Relaxed surfaces of Ni3Fe4 (I4/mmm)

Miller indices refer to the conventional cell with roughly a = 2.5 Å, c = 25.1 Å. A slab's termination, or an adsorbate's site, needn't be the most stable one. Unless it was free, the lattice is the bulk crystal's, which may come from another functional.

A (107) slab (24 Fe and 18 Ni atoms, net moment 82.2 μB), relaxed in r2SCAN:
42
Lattice="2.5072 0 0 -1.2536 15.3083 0 0 0 24.4947" pbc="T T F"
Fe 0 10.5 7.046
Fe 0 1.798 7.115
Fe 0 6.141 7.081
Ni 1.254 8.298 7.148
Fe 0 14.822 7.079
Ni 1.254 3.955 7.189
Ni 1.254 12.651 7.17
Ni 1.254 6.663 9.125
Ni 1.254 10.991 9.096
Fe 0 0.163 9.206
Ni 1.254 2.322 9.158
Fe 0 4.506 9.196
Fe 0 8.839 9.159
Fe 0 13.172 9.175
Ni 1.254 0.882 11.229
Fe 0 3.045 11.243
Ni 1.254 5.228 11.216
Fe 0 7.392 11.219
Ni 1.254 9.561 11.177
Fe 0 11.729 11.179
Fe 1.254 14.027 11.307
Fe 0 10.34 13.188
Fe 0 1.667 13.275
Ni 1.254 3.83 13.279
Fe 0 6.013 13.252
Ni 1.254 8.176 13.266
Fe 1.254 12.638 13.316
Ni 0 14.806 13.318
Fe 0 0.219 15.335
Fe 0 4.552 15.298
Ni 1.254 6.736 15.337
Fe 0 8.895 15.288
Fe 1.254 11.194 15.32
Ni 1.254 2.395 15.37
Ni 0 13.376 15.398
Ni 1.254 0.76 17.346
Ni 1.254 5.104 17.306
Ni 0 11.716 17.325
Fe 0 2.917 17.414
Fe 0 7.26 17.38
Fe 1.254 9.544 17.415
Fe 1.254 13.866 17.448

A (217) slab (40 Fe and 30 Ni atoms, net moment 138.5 μB), relaxed in r2SCAN:
70
Lattice="5.6063 0 0 0.5606 13.143 0 0 0 23.8141" pbc="T T F"
Fe 4.581 12.901 7.135
Ni 5.56 1.74 7.197
Fe 1.758 3.432 7.16
Ni 3.342 5.423 7.207
Fe 5.107 7.228 7.218
Fe 1.175 9.2 7.247
Ni 2.779 11.178 7.186
Fe 1.631 0.212 8.046
Fe 4.419 9.587 8.012
Ni 3.366 1.976 8.133
Fe 5.014 3.911 8.105
Ni 1.126 5.699 8.128
Ni 0.554 11.42 8.118
Fe 2.804 7.566 8.187
Fe 5.07 0.485 9.245
Ni 1.13 2.367 9.228
Ni 3.933 11.804 9.196
Fe 2.819 4.204 9.259
Ni 4.501 6.069 9.255
Fe 0.562 7.922 9.294
Fe 2.281 9.925 9.257
Fe 5.594 10.257 10.239
Fe 2.806 0.827 10.288
Ni 4.493 2.69 10.287
Fe 0.567 4.547 10.312
Ni 2.245 6.403 10.315
Fe 3.923 8.258 10.334
Ni 1.691 12.125 10.265
Ni 5.053 12.446 11.347
Fe 0.566 1.16 11.375
Ni 2.245 3.014 11.373
Fe 3.923 4.873 11.391
Ni 5.606 6.725 11.396
Fe 1.683 8.586 11.429
Fe 3.378 10.604 11.367
Fe 3.925 1.488 12.423
Ni 5.604 3.347 12.441
Fe 1.677 5.201 12.439
Fe 5.031 8.9 12.447
Fe 1.12 10.919 12.385
Ni 2.804 12.78 12.418
Ni 3.357 7.059 12.467
Fe 1.675 1.814 13.502
Ni 3.356 3.671 13.527
Fe 5.043 5.534 13.526
Ni 1.112 7.379 13.549
Fe 4.487 11.246 13.48
Ni 0.558 13.101 13.499
Fe 2.815 9.247 13.575
Fe 2.242 11.582 14.52
Ni 3.348 0.292 14.559
Fe 5.03 2.158 14.556
Ni 1.112 3.994 14.586
Fe 2.779 5.876 14.569
Ni 4.476 7.7 14.618
Fe 0.522 9.579 14.557
Fe 5.606 11.939 15.627
Ni 1.117 0.662 15.686
Fe 2.834 2.451 15.709
Ni 4.482 4.385 15.681
Ni 2.249 8.084 15.696
Fe 0.612 6.149 15.768
Fe 3.99 9.917 15.802
Ni 4.506 0.938 16.607
Ni 2.289 4.621 16.618
Ni 5.63 8.326 16.628
Fe 1.628 10.304 16.567
Fe 3.302 12.276 16.596
Fe 0.484 2.929 16.654
Fe 3.829 6.603 16.679

A (1 1 14) slab (36 Fe and 27 Ni atoms, net moment 124.5 μB), relaxed in r2SCAN:
63
Lattice="3.5457 0 0 0 17.6451 0 0 0 24.3239" pbc="T T F"
Fe 0 7.772 7.145
Fe 0 2.749 7.192
Ni 0 5.239 7.233
Fe 0 12.734 7.151
Ni 0 0.222 7.293
Ni 0 10.247 7.263
Fe 0 15.37 7.255
Ni 1.773 3.901 8.298
Fe 1.773 6.412 8.345
Ni 1.773 8.903 8.274
Fe 1.773 1.406 8.39
Fe 1.773 11.44 8.353
Fe 1.773 14.018 8.391
Ni 1.773 16.531 8.355
Ni 0 2.666 9.61
Fe 0 5.168 9.638
Ni 0 7.675 9.561
Fe 0 10.178 9.644
Fe 0 0.158 9.683
Fe 0 12.796 9.715
Ni 0 15.293 9.653
Fe 1.773 8.941 10.834
Ni 1.773 1.44 10.907
Fe 1.773 3.945 10.862
Ni 1.773 6.452 10.855
Ni 1.773 14.065 10.932
Fe 1.773 16.568 10.901
Fe 1.773 11.557 10.978
Fe 0 2.701 12.142
Ni 0 5.201 12.119
Fe 0 7.713 12.081
Ni 0 0.189 12.162
Fe 0 10.309 12.242
Ni 0 12.822 12.205
Fe 0 15.322 12.182
Fe 1.773 6.465 13.346
Fe 1.773 1.454 13.423
Ni 1.773 3.957 13.392
Ni 1.773 16.583 13.417
Fe 1.773 9.082 13.49
Ni 1.773 11.571 13.469
Fe 1.773 14.077 13.462
Fe 0 0.219 14.64
Fe 0 5.226 14.609
Ni 0 2.729 14.671
Fe 0 7.845 14.68
Fe 0 12.854 14.686
Ni 0 15.357 14.714
Ni 0 10.347 14.762
Fe 1.773 4.005 15.932
Fe 1.773 16.616 15.934
Ni 1.773 1.491 15.969
Fe 1.773 6.583 15.971
Ni 1.773 9.12 16.05
Fe 1.773 11.611 15.979
Ni 1.773 14.122 16.026
Ni 0 0.155 17.031
Fe 0 2.652 17.069
Ni 0 7.775 17.061
Ni 0 12.783 17.09
Fe 0 15.273 17.132
Fe 0 5.289 17.173
Fe 0 10.251 17.179

A (110) slab (24 Fe and 18 Ni atoms, net moment 82.7 μB), relaxed in r2SCAN:
42
Lattice="3.5457 0 0 -1.7729 12.5435 0 0 0 23.0043" pbc="T T F"
Fe 1.773 1.773 7.037
Fe 0 10.77 7.037
Ni 0 0 7.13
Ni 0 3.548 7.133
Fe 1.773 5.333 7.085
Fe 0 7.21 7.085
Ni 1.773 8.995 7.133
Ni 1.773 0 8.824
Fe 0 1.769 8.833
Ni 1.773 3.533 8.831
Ni 0 9.011 8.831
Fe 1.773 10.774 8.833
Fe 0 5.309 8.861
Fe 1.773 7.235 8.861
Ni 0 0 10.614
Fe 1.773 1.767 10.606
Ni 0 3.526 10.616
Fe 1.773 5.298 10.626
Fe 0 7.245 10.626
Ni 1.773 9.018 10.616
Fe 0 10.776 10.606
Ni 1.773 0 12.39
Fe 0 1.767 12.398
Ni 1.773 3.526 12.388
Fe 0 5.298 12.378
Fe 1.773 7.245 12.378
Ni 0 9.018 12.388
Fe 1.773 10.776 12.398
Fe 1.773 5.309 14.143
Fe 0 7.235 14.143
Ni 0 0 14.18
Fe 1.773 1.769 14.172
Ni 0 3.533 14.174
Ni 1.773 9.011 14.174
Fe 0 10.774 14.172
Ni 1.773 0 15.875
Ni 1.773 3.548 15.871
Fe 0 5.333 15.919
Fe 1.773 7.21 15.919
Ni 0 8.995 15.871
Fe 0 1.773 15.968
Fe 1.773 10.77 15.968

A (105) slab (20 Fe and 15 Ni atoms, net moment 68.7 μB), relaxed in r2SCAN:
35
Lattice="2.5072 0 0 -1.2536 14.0224 0 0 0 25.0981" pbc="T T F"
Fe 1.254 2.003 7.217
Ni 1.254 13.884 7.469
Fe 0 11.785 7.712
Ni 1.254 9.66 8.121
Fe 0 7.534 8.375
Ni 1.254 5.377 8.708
Fe 0 3.251 8.976
Fe 1.254 0.871 9.33
Ni 1.254 12.69 9.638
Fe 0 10.561 10.031
Ni 1.254 8.406 10.308
Fe 0 6.261 10.633
Ni 1.254 4.112 10.918
Fe 0 2.002 11.279
Fe 0 13.732 11.549
Ni 1.254 11.601 11.921
Fe 0 9.449 12.248
Ni 1.254 7.298 12.549
Fe 0 5.147 12.85
Ni 1.254 2.995 13.177
Fe 0 0.864 13.549
Fe 0 12.594 13.819
Ni 1.254 10.484 14.18
Fe 0 8.335 14.465
Ni 1.254 6.19 14.79
Fe 0 4.035 15.067
Ni 1.254 1.906 15.46
Fe 1.254 13.725 15.768
Fe 0 11.345 16.122
Ni 1.254 9.219 16.39
Fe 0 7.062 16.723
Ni 1.254 4.936 16.977
Fe 0 2.811 17.387
Ni 1.254 0.712 17.629
Fe 1.254 12.593 17.881

A (109) slab (24 Fe and 18 Ni atoms, net moment 82.4 μB), relaxed in r2SCAN with the first 16 atoms held:
42
Lattice="2.5072 0 0 -1.2536 16.871 0 0 0 25.0769" pbc="T T F"
Fe 1.254 10.517 10.551
Ni 0 12.667 10.798
Fe 1.254 14.819 11.048
Ni 1.254 0.104 11.301
Fe 0 2.26 11.554
Ni 1.254 4.412 11.804
Fe 0 6.562 12.052
Fe 1.254 8.84 12.415
Ni 0 10.99 12.662
Fe 1.254 13.143 12.912
Ni 0 15.299 13.165
Fe 0 0.583 13.418
Ni 1.254 2.736 13.668
Fe 0 4.886 13.916
Fe 1.254 7.164 14.279
Ni 0 9.314 14.526
Ni 0 16.366 7.169
Fe 0 1.59 7.326
Ni 1.254 3.7 7.651
Fe 0 5.868 7.793
Ni 1.254 7.968 8.166
Fe 0 10.111 8.314
Fe 1.254 12.275 8.692
Ni 0 14.388 8.932
Fe 1.254 16.547 9.185
Ni 1.254 1.824 9.424
Fe 0 3.968 9.708
Ni 1.254 6.095 9.898
Fe 0 8.249 10.214
Fe 1.254 11.471 14.75
Ni 0 13.627 15.068
Fe 1.254 15.772 15.252
Ni 1.254 1.061 15.596
Fe 0 3.183 15.731
Fe 1.254 5.421 16.197
Ni 0 7.556 16.336
Fe 1.254 9.64 16.634
Ni 0 11.784 16.824
Fe 1.254 13.865 17.169
Ni 0 15.992 17.311
Fe 0 1.196 17.689
Fe 1.254 3.383 17.82

A (109) slab (24 Fe and 18 Ni atoms, net moment 82.3 μB), relaxed in r2SCAN with the first 16 atoms held:
42
Lattice="2.5072 0 0 -1.2536 16.871 0 0 0 25.0745" pbc="T T F"
Ni 1.254 2.503 10.548
Fe 0 4.655 10.798
Ni 1.254 6.811 11.051
Fe 0 8.967 11.304
Ni 1.254 11.119 11.554
Fe 0 13.269 11.802
Fe 1.254 15.547 12.165
Ni 1.254 0.826 12.412
Fe 0 2.978 12.662
Ni 1.254 5.134 12.915
Fe 0 7.29 13.168
Ni 1.254 9.443 13.418
Fe 0 11.592 13.666
Fe 1.254 13.87 14.029
Ni 0 16.02 14.276
Fe 0 1.302 14.526
Fe 0 8.294 7.158
Ni 1.254 10.395 7.416
Fe 0 12.549 7.549
Ni 1.254 14.644 7.915
Fe 0 16.783 8.07
Fe 0 2.075 8.451
Ni 1.254 4.191 8.718
Fe 0 6.335 8.881
Ni 1.254 8.471 9.188
Fe 0 10.644 9.468
Ni 1.254 12.782 9.649
Fe 0 14.934 9.968
Fe 0 0.333 10.306
Ni 1.254 3.458 14.823
Fe 0 5.592 15.009
Ni 1.254 7.743 15.317
Fe 0 9.856 15.52
Fe 1.254 12.121 15.88
Ni 0 14.267 16.128
Fe 1.254 16.362 16.384
Ni 1.254 1.643 16.597
Fe 0 3.733 16.925
Ni 1.254 5.879 17.073
Fe 0 7.97 17.414
Fe 1.254 10.128 17.737
Ni 0 12.196 17.878

A (109) slab (24 Fe and 18 Ni atoms, net moment 82.6 μB), relaxed in r2SCAN:
42
Lattice="2.5072 0 0 -1.2536 16.871 0 0 0 24.9616" pbc="T T F"
Fe 0 5.68 7.141
Ni 1.254 7.783 7.421
Fe 0 9.929 7.585
Ni 1.254 12.03 7.953
Fe 0 14.187 8.102
Fe 1.254 1.553 8.408
Ni 1.254 16.289 8.393
Fe 0 3.703 8.809
Ni 1.254 5.866 9.173
Fe 0 8.034 9.475
Ni 1.254 10.187 9.692
Fe 0 12.337 10.034
Ni 1.254 14.485 10.208
Fe 0 16.654 10.42
Fe 0 2.041 10.665
Ni 1.254 4.169 10.974
Fe 0 6.317 11.307
Ni 1.254 8.49 11.557
Fe 0 10.646 11.858
Ni 1.254 12.82 12.148
Fe 0 14.944 12.335
Fe 0 0.355 12.626
Ni 1.254 2.478 12.814
Fe 0 4.652 13.104
Ni 1.254 6.809 13.405
Fe 0 8.981 13.655
Ni 1.254 11.129 13.988
Fe 0 13.258 14.297
Fe 1.254 15.515 14.542
Ni 1.254 0.813 14.754
Fe 0 2.961 14.928
Ni 1.254 5.112 15.27
Fe 0 7.265 15.487
Ni 1.254 9.432 15.788
Fe 0 11.596 16.153
Fe 1.254 13.745 16.554
Ni 0 15.881 16.569
Fe 0 1.111 16.859
Ni 1.254 3.269 17.009
Fe 0 5.369 17.376
Ni 1.254 7.515 17.541
Fe 0 9.619 17.82

A (104) slab (36 Fe and 27 Ni atoms, net moment 123.4 μB), relaxed in r2SCAN:
63
Lattice="2.5072 0 0 0 27.0173 0 0 0 24.4649" pbc="T T F"
Fe 0 13.247 7.152
Fe 1.254 3.614 7.456
Ni 0 20.907 7.497
Ni 1.254 11.144 7.581
Ni 0 1.491 7.841
Fe 0 9.084 8.044
Fe 1.254 18.848 8.044
Fe 1.254 26.413 8.26
Fe 0 16.595 8.369
Ni 1.254 7.001 8.618
Ni 0 24.272 8.709
Ni 1.254 14.508 8.794
Fe 0 4.944 9.14
Fe 1.254 22.189 9.134
Fe 0 12.34 9.351
Fe 1.254 2.631 9.638
Ni 0 20.119 9.8
Ni 1.254 10.194 9.873
Ni 0 0.49 10.087
Fe 1.254 17.952 10.274
Fe 0 8.101 10.425
Fe 1.254 25.381 10.52
Fe 0 15.669 10.646
Ni 1.254 6.002 10.976
Ni 0 23.237 11.011
Ni 1.254 13.538 11.144
Fe 0 3.912 11.527
Fe 0 11.431 11.674
Fe 1.254 21.208 11.658
Fe 1.254 1.641 11.93
Ni 0 19.123 12.097
Ni 1.254 9.321 12.232
Ni 0 26.535 12.368
Fe 1.254 17 12.535
Fe 0 7.21 12.791
Fe 1.254 24.45 12.807
Fe 0 14.729 12.938
Ni 1.254 5.103 13.321
Ni 1.254 12.639 13.489
Ni 0 22.422 13.454
Fe 0 2.973 13.818
Fe 1.254 20.278 13.945
Fe 0 10.54 14.04
Fe 1.254 0.689 14.191
Ni 0 18.151 14.377
Ni 1.254 8.447 14.591
Ni 0 25.539 14.665
Fe 1.254 16.011 14.827
Fe 0 6.301 15.114
Fe 0 13.697 15.325
Fe 1.254 23.469 15.331
Ni 1.254 4.133 15.671
Ni 1.254 11.64 15.846
Ni 0 21.386 15.756
Fe 0 2.046 16.096
Fe 1.254 19.245 16.205
Fe 0 9.557 16.42
Fe 1.254 26.81 16.421
Ni 0 17.15 16.624
Ni 1.254 7.498 16.884
Fe 1.254 15.028 17.009
Ni 0 24.751 16.968
Fe 0 5.395 17.313

A (001) slab (4 Fe and 3 Ni atoms, net moment 13.6 μB), relaxed in r2SCAN with the first 3 atoms held:
7
Lattice="2.5072 0 0 0 2.5072 0 0 0 24.9159" pbc="T T F"
Fe 0 0 10.614
Ni 1.254 1.254 12.381
Fe 0 0 14.146
Fe 0 0 7.09
Ni 1.254 1.254 8.835
Fe 1.254 1.254 16.09
Ni 0 0 17.772

A (219) slab (40 Fe and 30 Ni atoms, net moment 138.5 μB), relaxed in r2SCAN with the first 26 atoms held:
70
Lattice="5.6063 0 0 -1.6819 13.5203 0 0 0 24.4043" pbc="T T F"
Fe -0.561 6.456 10.33
Ni 3.364 4.603 10.471
Fe 1.682 2.75 10.613
Ni 0 0.901 10.752
Fe 2.243 12.575 10.89
Fe 0.561 10.569 11.093
Ni 4.485 8.724 11.231
Fe 2.803 6.874 11.371
Ni 1.121 5.021 11.512
Fe 5.046 3.168 11.653
Ni 3.364 1.319 11.792
Fe 0 12.994 11.931
Fe 3.924 10.988 12.133
Ni 2.243 9.142 12.271
Fe 0.561 7.293 12.411
Ni 4.485 5.44 12.552
Fe 2.803 3.587 12.693
Ni 1.121 1.738 12.833
Fe 3.364 13.412 12.971
Fe 1.682 11.406 13.173
Ni 0 9.56 13.312
Fe 3.924 7.711 13.451
Ni 2.243 5.858 13.592
Fe 0.561 4.005 13.733
Ni 4.485 2.156 13.873
Fe 2.803 0.31 14.011
Ni 2.216 7.055 7.194
Fe 0.632 5.105 7.31
Ni 4.445 3.404 7.454
Fe 2.907 1.429 7.557
Ni -0.577 13.234 7.739
Fe 3.437 11.268 7.921
Fe 1.704 9.311 8.029
Ni 0.005 7.417 8.11
Fe 3.891 5.611 8.234
Fe 0.506 1.943 8.427
Ni 2.243 3.717 8.373
Ni 4.474 0.014 8.662
Fe 1.062 11.701 8.68
Fe -0.563 9.691 8.988
Ni 3.394 7.907 9.108
Fe 1.684 6.037 9.311
Ni 0.005 4.185 9.437
Fe 3.94 2.317 9.598
Ni 2.25 0.491 9.703
Fe -1.086 12.146 9.878
Fe 2.799 10.166 10.072
Ni 1.121 8.317 10.18
Fe -0.56 11.842 14.217
Ni 3.367 9.944 14.359
Fe 1.663 8.136 14.469
Ni -0.004 6.266 14.639
Fe 3.911 4.438 14.755
Ni 2.234 2.575 14.909
Fe 0.556 0.731 15.024
Fe 2.767 12.205 15.253
Ni 1.103 10.395 15.428
Fe -0.523 8.52 15.629
Ni 3.362 6.742 15.696
Fe 1.721 4.819 15.888
Ni -0.001 3.042 15.994
Fe 3.945 1.149 16.095
Ni -1.122 10.837 16.349
Fe 0.628 12.719 16.343
Fe 2.766 9.077 16.505
Ni 1.179 7.071 16.607
Fe -0.627 5.379 16.782
Ni 3.402 3.383 16.893
Fe 1.638 1.617 17.03
Fe 3.949 13.12 17.138

A (219) slab (40 Fe and 30 Ni atoms, net moment 138.6 μB), relaxed in r2SCAN with the first 26 atoms held:
70
Lattice="5.6063 0 0 -1.6819 13.5203 0 0 0 24.4013" pbc="T T F"
Fe 1.121 12.922 10.332
Ni -0.561 11.073 10.471
Fe 3.364 9.228 10.61
Fe 1.682 7.222 10.812
Ni 0 5.376 10.95
Fe 3.924 3.527 11.09
Ni 2.243 1.674 11.231
Fe -1.121 13.341 11.372
Ni 2.803 11.492 11.512
Fe 1.121 9.646 11.65
Fe -0.561 7.64 11.852
Ni 3.364 5.794 11.991
Fe 1.682 3.945 12.13
Ni 0 2.092 12.271
Fe 3.924 0.239 12.412
Ni 0.561 11.91 12.552
Fe -1.121 10.064 12.69
Fe 2.803 8.059 12.893
Ni 1.121 6.213 13.031
Fe 5.046 4.364 13.17
Ni 3.364 2.511 13.312
Fe 1.682 0.657 13.453
Ni 3.924 12.329 13.592
Fe 2.243 10.483 13.73
Fe 0.561 8.477 13.933
Ni 4.485 6.631 14.071
Ni 3.9 13.504 7.187
Fe 2.306 11.596 7.308
Ni 0.525 9.878 7.457
Fe 4.539 7.915 7.643
Fe 2.859 5.963 7.789
Ni 1.093 4.145 7.931
Fe 5.062 2.211 8.001
Ni 3.358 0.376 8.115
Fe -0.037 12.077 8.232
Fe 2.182 8.369 8.405
Ni 3.915 10.199 8.379
Fe 0.556 6.361 8.725
Ni 4.478 4.501 8.822
Fe 2.764 2.69 8.932
Ni 1.149 0.851 9.108
Fe 3.36 12.508 9.312
Ni 1.69 10.651 9.433
Fe 0.025 8.797 9.602
Fe 3.92 6.811 9.795
Ni 2.258 4.958 9.912
Fe 0.579 3.106 10.071
Ni 4.478 1.282 10.165
Fe 2.792 4.784 14.186
Ni 1.117 2.904 14.362
Fe 5.031 1.079 14.479
Ni 1.667 12.748 14.632
Fe 0.001 10.903 14.748
Fe 3.906 8.902 14.932
Ni 2.232 7.041 15.103
Fe 0.545 5.158 15.275
Ni 4.452 3.346 15.427
Fe 2.822 1.482 15.608
Ni -0.566 13.204 15.727
Fe 3.365 11.335 15.82
Fe 1.742 9.33 16.118
Ni 0.018 7.482 16.157
Fe 3.959 5.633 16.284
Ni 2.24 3.804 16.366
Fe 0.519 2.05 16.509
Ni 4.517 0.045 16.615
Fe 1.075 11.772 16.758
Fe -0.561 9.801 16.888
Ni 3.432 7.858 17.066
Fe 1.684 6.172 17.226
